Relaxed crystal structures

NiB4 (R-3m), relaxed in r2SCAN+rVV10:
{"group": "R-3m", "cell": {"a": 2.899, "c": 14.938}, "sites": [["Ni", "3a", 0, 0, 0], ["B", "6c", 0, 0, 0.1382], ["B", "6c", 0, 0, 0.2504]]}

LuB4 (P4/mbm), relaxed in r2SCAN+rVV10:
{"group": "P4/mbm", "cell": {"a": 7.005, "c": 3.954}, "sites": [["Lu", "4g", 0.1806, 0.6806, 0], ["B", "4e", 0, 0, 0.2022], ["B", "4h", 0.4132, 0.9132, 0.5], ["B", "8j", 0.0387, 0.177, 0.5]]}

YB4 (P4/mbm), relaxed in r2SCAN+rVV10:
{"group": "P4/mbm", "cell": {"a": 7.094, "c": 4.012}, "sites": [["Y", "4g", 0.1824, 0.6824, 0], ["B", "4e", 0, 0, 0.2032], ["B", "4h", 0.4127, 0.9127, 0.5], ["B", "8j", 0.0386, 0.1759, 0.5]]}

YbB4 (P4/mbm), relaxed in r2SCAN+rVV10:
{"group": "P4/mbm", "cell": {"a": 7.072, "c": 3.995}, "sites": [["Yb", "4g", 0.1848, 0.6848, 0], ["B", "4e", 0, 0, 0.2029], ["B", "4h", 0.4134, 0.9134, 0.5], ["B", "8j", 0.0373, 0.1764, 0.5]]}

RuB4 (Pmmn), relaxed in r2SCAN+rVV10:
{"group": "Pmmn", "origin": 2, "cell": {"a": 2.867, "b": 7.043, "c": 3.983}, "sites": [["Ru", "2a", 0.25, 0.25, 0.0011], ["B", "4e", 0.25, 0.0969, 0.5171], ["B", "4e", 0.25, 0.5459, 0.1889]]}

CeB4 (P4/mbm), relaxed in r2SCAN+rVV10:
{"group": "P4/mbm", "cell": {"a": 7.166, "c": 4.068}, "sites": [["Ce", "4g", 0.1866, 0.6866, 0], ["B", "4e", 0, 0, 0.202], ["B", "4h", 0.4117, 0.9117, 0.5], ["B", "8j", 0.0386, 0.1758, 0.5]]}

ThB4 (P4/mbm), relaxed in r2SCAN+rVV10:
{"group": "P4/mbm", "cell": {"a": 7.249, "c": 4.116}, "sites": [["Th", "4g", 0.1853, 0.6853, 0], ["B", "4e", 0, 0, 0.2009], ["B", "4h", 0.4099, 0.9099, 0.5], ["B", "8j", 0.039, 0.1746, 0.5]]}

FeB4 (Pnnm), relaxed in r2SCAN+rVV10:
{"group": "Pnnm", "cell": {"a": 4.508, "b": 5.25, "c": 2.993}, "sites": [["Fe", "2a", 0, 0, 0], ["B", "4g", 0.1617, 0.3732, 0], ["B", "4g", 0.2481, 0.6875, 0]]}

RuB4 (Pnnm), relaxed in r2SCAN+rVV10:
{"group": "Pnnm", "cell": {"a": 4.741, "b": 5.515, "c": 3.126}, "sites": [["Ru", "2a", 0, 0, 0], ["B", "4g", 0.1597, 0.3769, 0], ["B", "4g", 0.2407, 0.6805, 0]]}

MoB4 (Immm), relaxed in r2SCAN+rVV10:
{"group": "Immm", "cell": {"a": 2.958, "b": 4.969, "c": 5.759}, "sites": [["Mo", "2a", 0, 0, 0], ["B", "8l", 0, 0.1892, 0.3461]]}

UB4 (P4/mbm), relaxed in r2SCAN+rVV10:
{"group": "P4/mbm", "cell": {"a": 7.081, "c": 4.002}, "sites": [["U", "4g", 0.1887, 0.6887, 0], ["B", "4e", 0, 0, 0.2003], ["B", "4h", 0.4123, 0.9123, 0.5], ["B", "8j", 0.0378, 0.1776, 0.5]]}
